Relaxed structures from a DFT study of an adatom of W on the S face on free-standing monolayer WSSe (Janus 2H)

They can include metastable forms and reference structures, such as a clean host or a free molecule. Learned potentials proposed many of the starting structures, and made any amorphous part.

A slab (S36Se36W37, charge +2), relaxed in HSE06:
109
Lattice="19.3317 0 0 -9.6658 16.7417 0 0 0 19" pbc="T T F"
Se 0 1.997 7.548
Se 9.666 1.893 7.648
Se -1.592 15.799 7.632
Se 1.593 15.799 7.632
Se 3.252 1.84 7.708
Se 16.081 1.84 7.707
Se 6.456 1.891 7.661
Se 12.876 1.891 7.661
Se -1.626 4.632 7.738
Se 1.627 4.632 7.738
Se 4.841 4.673 7.715
Se 8.061 4.7 7.699
Se 11.271 4.7 7.699
Se 14.491 4.673 7.715
Se -3.231 7.431 7.736
Se 0 7.407 7.729
Se 3.231 7.431 7.736
Se -1.615 10.197 7.71
Se 1.616 10.197 7.71
Se -3.217 12.992 7.691
Se 0 12.986 7.664
Se 3.217 12.992 7.69
Se -7.907 15.743 7.679
Se 7.908 15.743 7.679
Se -4.788 15.799 7.703
Se 4.789 15.799 7.702
Se 6.464 7.48 7.751
Se 9.666 7.5 7.762
Se 12.868 7.48 7.75
Se -4.852 10.229 7.751
Se 4.853 10.229 7.751
Se 8.097 10.296 7.818
Se 11.235 10.296 7.818
Se -6.445 13.019 7.781
Se 6.445 13.019 7.781
Se 9.666 13.118 7.942
W 0.001 0.004 9.04
W 6.508 0.015 9.346
W 9.666 0.009 9.328
W 12.824 0.015 9.345
W 1.63 2.718 9.391
W 17.702 2.718 9.391
W 4.859 2.796 9.391
W 8.067 2.811 9.362
W 11.266 2.811 9.362
W 14.473 2.796 9.39
W 0 5.543 9.426
W 3.231 5.566 9.428
W 6.455 5.594 9.417
W 9.666 5.604 9.416
W 12.877 5.594 9.416
W 16.101 5.566 9.428
W -1.608 8.349 9.421
W 1.608 8.349 9.421
W -4.831 8.367 9.442
W 4.832 8.367 9.443
W 0 11.144 9.389
W -3.205 11.152 9.413
W 3.206 11.152 9.413
W -4.778 13.945 9.417
W -1.593 13.947 9.355
W 1.593 13.947 9.355
W 4.778 13.945 9.417
W -6.363 16.727 9.441
W 6.364 16.727 9.44
W 8.058 8.4 9.476
W 11.274 8.4 9.476
W -6.434 11.169 9.482
W 6.435 11.169 9.481
W 9.666 11.213 9.558
W -7.923 14.025 9.576
W 7.923 14.025 9.575
S 0 1.593 10.845
S 3.267 1.866 10.926
S 6.485 1.864 10.894
S 9.666 1.859 10.876
S 12.847 1.864 10.893
S 16.065 1.866 10.926
S -1.613 4.584 10.93
S 1.613 4.584 10.931
S 4.854 4.64 10.94
S 8.064 4.644 10.926
S 11.268 4.644 10.926
S 14.478 4.64 10.939
S 0 7.41 10.949
S -1.595 10.221 10.935
S 1.595 10.221 10.935
S -3.16 13.021 10.925
S 0 13.023 10.893
S 3.16 13.021 10.925
S -4.669 15.829 10.906
S -1.569 15.817 10.872
S 1.569 15.817 10.872
S 4.669 15.829 10.905
S -3.214 7.422 10.958
S 3.214 7.422 10.958
S 6.439 7.435 10.972
S 9.666 7.436 10.984
S 12.893 7.435 10.971
S -4.795 10.223 10.97
S 4.796 10.223 10.969
S 8.038 10.247 11.033
S 11.294 10.246 11.033
S -6.328 13 11.011
S 6.328 13 11.011
S 9.666 13.195 11.154
W 9.666 15.697 11.163
S -7.405 15.715 11.452
S 7.405 15.715 11.452

A slab (S36Se36W37, charge +1, net moment 1 μB), relaxed in HSE06:
109
Lattice="19.3317 0 0 -9.6658 16.7417 0 0 0 19" pbc="T T F"
Se 0.013 1.924 6.886
Se 16.097 1.855 6.939
Se 14.491 4.649 6.935
Se -1.612 4.673 6.922
Se 1.629 4.658 6.946
Se -3.215 7.445 6.926
Se 12.883 7.434 6.935
Se 0.016 7.452 6.935
Se -4.814 10.219 6.922
Se -1.593 10.239 6.935
Se 11.267 10.222 6.939
Se -6.382 13 6.886
Se -3.206 13.032 6.946
Se 9.651 13.005 6.943
Se 8.033 15.807 6.943
Se 3.216 1.803 6.995
Se 6.427 1.85 6.98
Se 9.651 1.857 6.968
Se 12.876 1.856 6.957
Se 4.831 4.631 6.971
Se 8.045 4.639 6.968
Se 11.264 4.643 6.952
Se 3.237 7.444 6.958
Se 6.447 7.434 6.969
Se 9.657 7.432 6.957
Se 1.629 10.241 6.954
Se 4.85 10.236 6.97
Se 8.07 10.229 6.977
Se 0.011 13.033 6.958
Se 3.235 13.033 6.97
Se 6.451 13.025 6.977
Se -8.069 15.803 6.958
Se -4.885 15.835 6.995
Se -1.628 15.82 6.971
Se 1.606 15.817 6.969
Se 4.839 15.825 6.977
W 19.293 0.063 8.584
W -1.617 2.808 8.61
W 1.599 2.793 8.641
W 14.495 2.796 8.639
W -3.223 5.587 8.622
W 0.002 5.59 8.625
W 12.884 5.578 8.634
W -4.827 8.366 8.622
W -1.604 8.374 8.625
W 1.619 8.376 8.643
W 11.28 8.364 8.639
W -6.432 11.146 8.61
W -3.212 11.158 8.625
W 0.009 11.165 8.643
W -4.836 13.94 8.641
W 11.312 13.886 8.584
W 9.657 0 8.664
W 12.885 0.007 8.663
W 16.122 0.025 8.659
W 4.82 2.775 8.675
W 8.045 2.784 8.668
W 11.271 2.79 8.654
W 3.225 5.583 8.654
W 6.44 5.573 8.664
W 9.663 5.575 8.654
W 4.841 8.372 8.661
W 8.06 8.364 8.664
W 3.234 11.168 8.658
W 6.46 11.167 8.67
W 9.694 11.159 8.659
W -1.607 13.953 8.654
W 1.617 13.958 8.661
W 4.847 13.962 8.67
W 8.066 13.957 8.665
W -6.524 16.695 8.711
W -3.241 16.737 8.675
S -0.017 1.893 10.143
S -1.613 4.661 10.146
S -3.217 7.443 10.149
S -4.825 10.224 10.146
S -6.424 12.99 10.143
S 3.181 1.846 10.186
S 6.433 1.854 10.203
S 9.663 1.861 10.189
S 12.889 1.873 10.18
S 16.115 1.895 10.163
S 4.823 4.646 10.191
S 8.054 4.648 10.189
S 1.602 4.658 10.165
S 11.281 4.653 10.175
S 14.502 4.661 10.156
S -0.001 7.444 10.158
S 3.221 7.445 10.178
S 6.446 7.435 10.189
S 9.678 7.435 10.18
S 12.898 7.438 10.156
S -1.608 10.228 10.158
S 1.615 10.233 10.174
S 4.842 10.233 10.188
S 8.076 10.227 10.186
S 11.31 10.218 10.164
S -3.22 13.009 10.165
S 0.003 13.018 10.178
S 3.229 13.027 10.188
S 6.452 13.026 10.195
S -4.866 15.783 10.187
S -1.62 15.805 10.191
S 1.608 15.816 10.189
S 4.84 15.832 10.186
S 9.666 13.053 10.252
S 8.083 15.795 10.252
W -8.845 15.355 10.575
S -7.588 16.081 12.114

A slab (S36Se36W37, charge -1, net moment 1 μB), relaxed in HSE06:
109
Lattice="19.3317 0 0 -9.6658 16.7417 0 0 0 19" pbc="T T F"
Se 0 2.133 7.492
Se -1.597 15.8 7.744
Se 1.597 15.8 7.744
Se 3.256 1.816 7.797
Se 16.076 1.816 7.797
Se 6.452 1.88 7.772
Se 9.666 1.887 7.762
Se 12.88 1.879 7.772
Se -1.643 4.68 7.781
Se 1.644 4.68 7.781
Se 4.849 4.669 7.801
Se 8.064 4.692 7.807
Se 11.268 4.692 7.807
Se 14.483 4.669 7.801
Se -3.238 7.446 7.809
Se 0 7.437 7.786
Se 3.238 7.446 7.809
Se -1.616 10.209 7.792
Se 1.616 10.209 7.792
Se -3.216 12.994 7.797
Se 0 12.992 7.759
Se 3.216 12.994 7.797
Se -4.801 15.788 7.831
Se 4.801 15.788 7.831
Se 6.471 7.481 7.852
Se 9.666 7.5 7.876
Se 12.861 7.481 7.852
Se -4.851 10.225 7.853
Se 4.852 10.226 7.853
Se 8.101 10.305 7.95
Se 11.231 10.305 7.95
Se -6.435 12.999 7.901
Se 6.435 12.999 7.902
Se -7.927 15.714 7.876
Se 7.927 15.714 7.876
Se 9.666 13.163 8.134
W 0 0.218 9.093
W 9.666 0.003 9.438
W -1.599 2.776 9.416
W 1.6 2.776 9.416
W 6.506 0.005 9.459
W 12.826 0.005 9.459
W 4.846 2.8 9.479
W 8.063 2.805 9.47
W 11.27 2.805 9.47
W 14.486 2.8 9.479
W 0 5.575 9.466
W 3.233 5.585 9.496
W 6.45 5.592 9.512
W 9.666 5.599 9.522
W 12.882 5.592 9.512
W 16.099 5.586 9.496
W -4.82 8.36 9.532
W -1.605 8.356 9.492
W 1.605 8.356 9.492
W 4.82 8.36 9.533
W -3.193 11.143 9.507
W 0 11.143 9.474
W 3.193 11.143 9.507
W -4.757 13.913 9.541
W -1.585 13.94 9.457
W 1.585 13.94 9.458
W 4.758 13.913 9.542
W 8.055 8.395 9.586
W 11.278 8.395 9.585
W -6.402 11.146 9.602
W 6.403 11.146 9.602
W -6.354 16.719 9.569
W 6.354 16.719 9.569
W 9.666 11.218 9.696
W -7.816 13.942 9.778
W 7.816 13.942 9.779
S 0 1.722 10.913
S 3.218 1.892 10.993
S 6.465 1.865 10.992
S 9.666 1.856 10.982
S 12.867 1.865 10.992
S 16.114 1.892 10.993
S -1.603 4.614 10.979
S 1.603 4.614 10.979
S 4.836 4.644 11.022
S 8.057 4.642 11.027
S 11.275 4.642 11.026
S 14.496 4.644 11.022
S -3.197 7.423 11.037
S 0 7.414 11.014
S 3.198 7.423 11.037
S -1.584 10.21 11.02
S 1.584 10.21 11.02
S -3.129 13.001 11.033
S 0 13.01 10.992
S 3.13 13.001 11.034
W 9.666 15.702 11.025
S -4.665 15.814 11.024
S -1.567 15.808 10.979
S 1.568 15.808 10.979
S 4.666 15.814 11.024
S 6.426 7.428 11.068
S 9.666 7.432 11.089
S 12.906 7.428 11.067
S -4.762 10.194 11.072
S 4.763 10.194 11.073
S 8.023 10.232 11.151
S 11.309 10.232 11.151
S -6.225 12.919 11.186
S 6.225 12.919 11.186
S 9.666 13.149 11.247
S -7.406 15.614 11.508
S 7.407 15.615 11.508

A slab (S36Se36W37, charge -2), relaxed in HSE06:
109
Lattice="19.3317 0 0 -9.6658 16.7417 0 0 0 19" pbc="T T F"
Se 0 2.165 7.463
Se -1.647 4.72 7.719
Se 1.647 4.721 7.718
Se 0 7.475 7.723
Se -1.619 10.238 7.747
Se 1.619 10.238 7.747
Se 0 13.016 7.739
Se -1.61 15.809 7.742
Se 1.611 15.809 7.743
Se 3.233 1.794 7.803
Se 16.1 1.794 7.804
Se 6.437 1.865 7.769
Se 9.666 1.877 7.754
Se 12.896 1.865 7.769
Se 4.845 4.653 7.767
Se 8.061 4.672 7.781
Se 11.271 4.672 7.781
Se 14.487 4.652 7.768
Se -3.242 7.464 7.755
Se 3.242 7.464 7.754
Se 6.469 7.467 7.809
Se 9.666 7.48 7.838
Se 12.863 7.467 7.809
Se -4.853 10.234 7.815
Se 4.853 10.234 7.815
Se -3.228 13.015 7.784
Se 3.228 13.015 7.783
Se 8.093 10.285 7.914
Se 11.239 10.285 7.915
Se -6.441 13 7.883
Se 6.441 13.001 7.883
Se -4.843 15.796 7.851
Se 4.844 15.796 7.851
Se -7.992 15.711 7.973
Se 7.994 15.712 7.974
Se 9.666 13.121 8.123
W 0.002 0.352 9.192
W 9.666 0.001 9.433
W -1.581 2.86 9.384
W 1.582 2.86 9.383
W -3.231 5.611 9.446
W 0 5.622 9.404
W 3.231 5.611 9.445
W -1.606 8.378 9.436
W 1.606 8.379 9.436
W 0 11.156 9.437
W -1.588 13.945 9.445
W 1.588 13.945 9.445
W 6.49 0.002 9.464
W 12.842 0.001 9.465
W 4.83 2.8 9.465
W 8.057 2.797 9.456
W 11.276 2.797 9.456
W 14.503 2.799 9.466
W 6.444 5.584 9.475
W 9.666 5.586 9.49
W 12.888 5.584 9.476
W -4.819 8.362 9.486
W 4.819 8.362 9.485
W 8.05 8.374 9.545
W 11.282 8.373 9.545
W -3.194 11.149 9.474
W 3.194 11.149 9.473
W -4.77 13.905 9.543
W 4.77 13.905 9.542
W -6.397 11.134 9.575
W 6.397 11.134 9.574
W -6.386 16.703 9.606
W 6.387 16.703 9.607
W 9.666 11.172 9.669
W -7.822 13.862 9.79
W 7.822 13.862 9.79
S 0.001 1.946 10.927
S -1.599 4.688 10.939
S 1.6 4.688 10.939
W 9.665 15.612 10.92
S 3.179 1.923 10.975
S 6.451 1.871 10.984
S 9.666 1.856 10.971
S 12.881 1.87 10.984
S 16.154 1.922 10.976
S 8.051 4.642 10.998
S 11.281 4.641 10.998
S 4.821 4.658 10.985
S 14.511 4.658 10.986
S -3.193 7.442 10.987
S 0 7.448 10.958
S 3.193 7.442 10.986
S 6.417 7.42 11.026
S 9.666 7.418 11.05
S 12.915 7.42 11.026
S -4.756 10.182 11.036
S -1.582 10.217 10.98
S 1.582 10.217 10.979
S 4.756 10.182 11.036
S -3.128 12.993 11.017
S 0 13.008 10.971
S 3.129 12.993 11.017
S -4.68 15.8 11.036
S -1.571 15.806 10.974
S 1.572 15.806 10.974
S 4.68 15.8 11.037
S 8.012 10.195 11.118
S 11.319 10.195 11.118
S -6.209 12.878 11.194
S 6.209 12.878 11.194
S 9.666 13.033 11.234
S -7.437 15.562 11.537
S 7.436 15.561 11.537

A slab (S36Se36W37, charge -2, net moment 2 μB), relaxed in HSE06:
109
Lattice="19.3317 0 0 -9.6658 16.7417 0 0 0 19" pbc="T T F"
Se -7.827 15.681 7.478
Se 6.465 7.429 7.749
Se 3.219 7.453 7.73
Se 1.592 10.242 7.734
Se 4.821 10.228 7.73
Se -6.423 12.971 7.734
Se -3.214 13.017 7.743
Se -4.778 15.819 7.734
Se 3.181 1.906 7.795
Se 6.459 1.869 7.778
Se 9.712 1.866 7.824
Se 4.845 4.646 7.76
Se 8.09 4.64 7.788
Se 1.602 4.671 7.828
Se -3.233 7.427 7.823
Se 9.693 7.417 7.788
Se 12.906 7.398 7.824
Se -0.016 7.454 7.776
Se -4.835 10.21 7.774
Se -1.625 10.233 7.756
Se 8.065 10.224 7.76
Se 11.277 10.215 7.778
Se -0.009 13.033 7.756
Se 3.203 13.029 7.776
Se 6.422 13.02 7.828
Se 9.606 13.035 7.795
Se -1.594 15.824 7.774
Se 1.618 15.829 7.823
Se 12.976 1.863 7.921
Se -0.022 1.997 7.883
Se 11.326 4.623 7.852
Se 14.541 4.573 7.921
Se -1.625 4.676 7.865
Se 4.804 15.812 7.865
Se 7.925 15.763 7.883
Se 16.241 1.785 8.118
W -9.462 16.624 9.121
W 3.253 5.631 9.449
W 1.615 8.4 9.437
W 4.833 8.371 9.423
W 3.198 11.144 9.437
W 6.416 11.11 9.449
W -0.014 11.169 9.442
W -4.822 13.946 9.421
W -8.012 13.97 9.388
W -6.438 16.696 9.389
W 6.457 0 9.462
W 4.842 2.794 9.463
W 8.065 2.788 9.487
W 6.456 5.578 9.454
W 9.681 5.572 9.5
W -0.01 5.665 9.526
W -4.834 8.388 9.5
W -1.61 8.408 9.476
W 8.063 8.362 9.454
W 11.284 8.363 9.487
W -6.437 11.151 9.462
W -3.226 11.17 9.452
W 9.668 11.152 9.463
W 1.58 13.933 9.476
W 4.755 13.918 9.526
W -1.621 13.951 9.452
W -0.015 16.735 9.5
W 11.296 2.777 9.557
W 1.61 2.87 9.578
W -3.208 5.627 9.574
W 12.91 5.571 9.557
W 7.986 13.913 9.578
W 3.189 16.707 9.574
W 14.549 2.761 9.667
W -1.511 3.032 9.752
W 6.285 16.535 9.752
S -8.12 15.849 10.905
S 3.243 1.81 10.967
S 9.646 1.848 11.039
S 6.439 1.857 10.994
S 4.843 4.661 10.979
S 8.048 4.653 11.004
S 1.683 4.799 11.013
S 6.439 7.444 10.965
S 9.66 7.445 11.004
S -3.218 7.524 11.042
S 0.024 7.536 11.01
S 3.236 7.482 10.963
S 12.889 7.465 11.039
S 1.596 10.24 10.968
S 4.804 10.198 10.963
S 8.051 10.217 10.979
S 11.278 10.238 10.994
S -4.83 10.261 11.001
S -1.615 10.267 10.988
S 6.352 12.885 11.013
S -6.441 13.04 10.953
S -3.236 13.03 10.973
S -0.033 13.007 10.988
S 3.152 12.954 11.01
S 9.72 13.028 10.967
S -4.847 15.8 10.953
S -1.635 15.794 11.001
S 1.541 15.767 11.042
W 18.407 0.534 11.05
S 12.872 1.831 11.121
S 11.272 4.654 11.061
S 14.517 4.68 11.121
S 16.214 1.8 11.209
S -1.598 4.903 11.178
S 4.62 15.675 11.178
S 0.134 2.522 11.521
S 7.549 15.365 11.522

A slab (S36Se36W37, charge +2), relaxed in r2SCAN+rVV10:
109
Lattice="19.4011 0 0 -9.7005 16.8018 0 0 0 19" pbc="T T F"
Se -0.001 1.92 7.585
Se 6.474 1.889 7.614
Se 9.7 1.895 7.593
Se 12.927 1.89 7.613
Se 4.854 4.686 7.646
Se 8.088 4.709 7.627
Se 11.313 4.709 7.627
Se 14.547 4.686 7.646
Se -1.621 10.246 7.648
Se 1.622 10.246 7.648
Se 0 13.045 7.615
Se -1.605 15.864 7.594
Se 1.605 15.864 7.594
Se 3.251 1.844 7.678
Se 16.15 1.844 7.678
Se -1.624 4.638 7.679
Se 1.624 4.637 7.679
Se 0 7.438 7.659
Se -3.238 7.459 7.663
Se 3.239 7.459 7.664
Se 6.482 7.505 7.673
Se 9.701 7.524 7.684
Se 12.919 7.506 7.673
Se -4.868 10.275 7.694
Se 4.868 10.275 7.695
Se -3.234 13.053 7.652
Se 3.235 13.053 7.652
Se -4.821 15.859 7.676
Se 4.822 15.86 7.676
Se 8.115 10.338 7.756
Se 11.286 10.338 7.756
Se -6.475 13.079 7.758
Se 6.475 13.08 7.758
Se -7.978 15.825 7.765
Se 7.979 15.826 7.765
Se 9.701 13.19 7.97
W 9.702 16.768 9.225
W 6.526 0.017 9.319
W 9.701 0.016 9.289
W 12.875 0.018 9.318
W 4.879 2.818 9.343
W 8.096 2.823 9.308
W 11.305 2.823 9.308
W 14.522 2.818 9.342
W 6.477 5.616 9.347
W 9.701 5.622 9.344
W 12.925 5.616 9.346
W 0 11.189 9.335
W -1.596 14.003 9.317
W 1.596 14.003 9.317
W 3.342 0.01 9.437
W 16.059 0.01 9.437
W 1.628 2.751 9.371
W 17.772 2.752 9.371
W 0 5.575 9.367
W 3.241 5.591 9.363
W 16.161 5.591 9.363
W -4.846 8.394 9.376
W -1.613 8.384 9.356
W 1.613 8.384 9.357
W 4.846 8.394 9.376
W 8.082 8.423 9.405
W 11.319 8.423 9.405
W -6.45 11.208 9.44
W -3.214 11.193 9.363
W 3.214 11.194 9.363
W 6.451 11.208 9.441
W -4.795 13.996 9.4
W 4.796 13.996 9.399
W 9.701 11.22 9.507
W -7.905 14.053 9.617
W 7.906 14.054 9.617
S 9.701 1.878 10.832
S -1.57 15.878 10.84
S 1.571 15.878 10.84
S -0.001 1.736 10.858
S 3.297 1.913 10.906
S 6.512 1.886 10.854
S 12.889 1.886 10.853
S 16.104 1.913 10.906
S -1.62 4.635 10.89
S 1.62 4.634 10.89
S 4.873 4.674 10.882
S 8.093 4.67 10.864
S 11.308 4.67 10.864
S 14.528 4.675 10.882
S 0 7.448 10.89
S -3.224 7.452 10.895
S 3.224 7.452 10.896
S 6.461 7.458 10.906
S 9.701 7.458 10.913
S 12.941 7.458 10.906
S -4.805 10.245 10.918
S 4.805 10.245 10.919
S -1.598 10.255 10.882
S 1.598 10.255 10.883
S -3.158 13.062 10.891
S 0 13.067 10.854
S 3.159 13.062 10.891
S -4.677 15.883 10.904
S 4.677 15.883 10.904
S 8.058 10.253 10.981
S 11.343 10.253 10.981
S -6.308 13.018 11.019
S 6.309 13.02 11.019
S 9.703 13.044 11.182
W 9.699 15.389 11.252
S -7.474 15.854 11.413
S 7.472 15.856 11.415

A slab (S36Se36W37, charge +2), relaxed in rev-vdW-DF2:
109
Lattice="19.4273 0 0 -9.7137 16.8245 0 0 0 19" pbc="T T F"
Se 0 1.993 7.527
Se 6.487 1.896 7.63
Se 9.714 1.898 7.616
Se 12.941 1.896 7.63
Se 0 13.046 7.636
Se -1.601 15.873 7.602
Se 1.601 15.873 7.602
Se 3.264 1.842 7.681
Se 16.163 1.842 7.681
Se -1.634 4.649 7.713
Se 1.634 4.649 7.713
Se 4.864 4.691 7.687
Se 8.1 4.719 7.669
Se 11.327 4.718 7.669
Se 14.563 4.69 7.687
Se 0 7.439 7.703
Se -3.247 7.462 7.711
Se 3.247 7.462 7.711
Se 6.496 7.513 7.723
Se 9.714 7.533 7.733
Se 12.931 7.513 7.723
Se -1.624 10.243 7.684
Se 1.624 10.243 7.684
Se -4.877 10.276 7.727
Se 4.877 10.276 7.727
Se -3.234 13.052 7.664
Se 3.234 13.051 7.664
Se -7.953 15.819 7.651
Se 7.953 15.819 7.651
Se -4.812 15.872 7.673
Se 4.812 15.872 7.673
Se 8.135 10.344 7.791
Se 11.292 10.343 7.791
Se -6.478 13.078 7.755
Se 6.478 13.078 7.756
Se 9.714 13.187 7.929
W 9.713 16.815 9.043
W 6.542 0.012 9.336
W 9.714 0.007 9.319
W 12.886 0.012 9.337
W -1.601 14.014 9.348
W 1.6 14.014 9.348
W 1.634 2.724 9.389
W 17.794 2.724 9.388
W 4.885 2.804 9.384
W 8.107 2.82 9.353
W 11.321 2.82 9.353
W 14.543 2.804 9.384
W 0 5.567 9.422
W 3.247 5.587 9.424
W 6.487 5.616 9.409
W 9.714 5.626 9.407
W 12.941 5.616 9.409
W 16.18 5.587 9.424
W -1.616 8.386 9.417
W 1.616 8.386 9.417
W 4.856 8.403 9.438
W 14.571 8.403 9.439
W -3.222 11.203 9.409
W 0 11.196 9.383
W 3.221 11.203 9.408
W -4.803 14.013 9.412
W 4.802 14.012 9.412
W -6.397 16.801 9.434
W 6.396 16.801 9.433
W 8.098 8.436 9.471
W 11.329 8.436 9.471
W -6.468 11.22 9.479
W 6.467 11.219 9.479
W 9.714 11.261 9.552
W -7.95 14.098 9.582
W 7.95 14.098 9.582
S 0 1.6 10.856
S 3.284 1.869 10.936
S 6.518 1.869 10.901
S 9.714 1.865 10.882
S 12.91 1.869 10.901
S 16.144 1.869 10.935
S -1.62 4.6 10.941
S 1.62 4.6 10.942
S 4.879 4.656 10.948
S 8.104 4.661 10.933
S 11.323 4.661 10.933
S 14.549 4.656 10.948
S -1.602 10.267 10.945
S 1.602 10.267 10.945
S -3.175 13.084 10.934
S 0 13.084 10.902
S 3.174 13.083 10.934
S -4.689 15.904 10.914
S -1.576 15.892 10.88
S 1.576 15.892 10.88
S 4.69 15.904 10.914
S 0 7.442 10.96
S -3.23 7.453 10.968
S 3.23 7.453 10.968
S 6.472 7.465 10.981
S 9.714 7.466 10.992
S 12.955 7.465 10.981
S -4.819 10.269 10.98
S 4.819 10.269 10.98
S 8.078 10.291 11.043
S 11.349 10.291 11.043
S -6.356 13.062 11.027
S 6.355 13.062 11.026
S 9.713 13.239 11.168
W 9.715 15.718 11.175
S -7.439 15.804 11.473
S 7.441 15.803 11.472
